Relaxed point defects in Ba2Ag2GeAs (P-6m2)

Each is one defect in a periodic cell, named by the atoms that it adds and removes. Nearby atoms may have rearranged, and its site needn't be the most stable one. Unless it was free, the lattice is the bulk crystal's, which may come from another functional.

One Ba vacancy (Ag18As9Ba17Ge9, net moment 4.6 μB), relaxed in r2SCAN:
53
Lattice="0 0 9.4295 13.719 0 0 -6.8595 11.881 0" pbc="T T T"
Ge 6.86 1.318 0.014
Ag 4.586 2.648 0.009
Ag 9.133 2.648 0.009
Ge 0 5.267 0.017
Ge 4.571 5.282 0.014
Ge 9.148 5.282 0.014
Ag -2.287 6.601 0.012
Ag 2.287 6.601 0.012
Ag 6.86 6.585 0.009
Ge -2.298 9.247 0.017
Ge 2.298 9.247 0.017
Ag 0 10.561 0.012
Ba -2.238 3.907 2.401
Ba 2.238 3.907 2.401
Ba 6.86 3.96 2.401
Ba 0 7.921 2.406
Ba -4.595 7.99 2.401
Ba 4.595 7.99 2.401
Ba -2.357 11.866 2.401
Ba 2.357 11.866 2.401
Ag 2.22 1.282 4.678
Ag 6.86 1.324 4.676
Ag 11.499 1.282 4.678
As 4.553 2.629 4.693
As 9.166 2.629 4.693
Ag 0 5.292 4.725
Ag 4.576 5.279 4.676
Ag 9.143 5.279 4.676
As -2.289 6.599 4.701
As 2.289 6.599 4.701
As 6.86 6.624 4.693
Ag -2.276 9.235 4.725
Ag 2.276 9.235 4.725
Ag 6.86 9.318 4.678
As 0 10.564 4.701
As 0 2.673 4.822
As -4.545 10.545 4.822
As 4.545 10.545 4.822
Ba 0 0 6.972
Ba -2.287 3.967 7.019
Ba 2.287 3.967 7.019
Ba 6.86 3.96 7.005
Ba -4.567 7.916 7.019
Ba 0 7.921 7.047
Ba 4.567 7.916 7.019
Ba -2.28 11.878 7.019
Ba 2.28 11.878 7.019
Ge 2.297 1.326 9.353
Ge 11.422 1.326 9.353
Ag 0 2.589 9.4
Ge 6.86 9.229 9.353
Ag -4.618 10.587 9.4
Ag 4.618 10.587 9.4
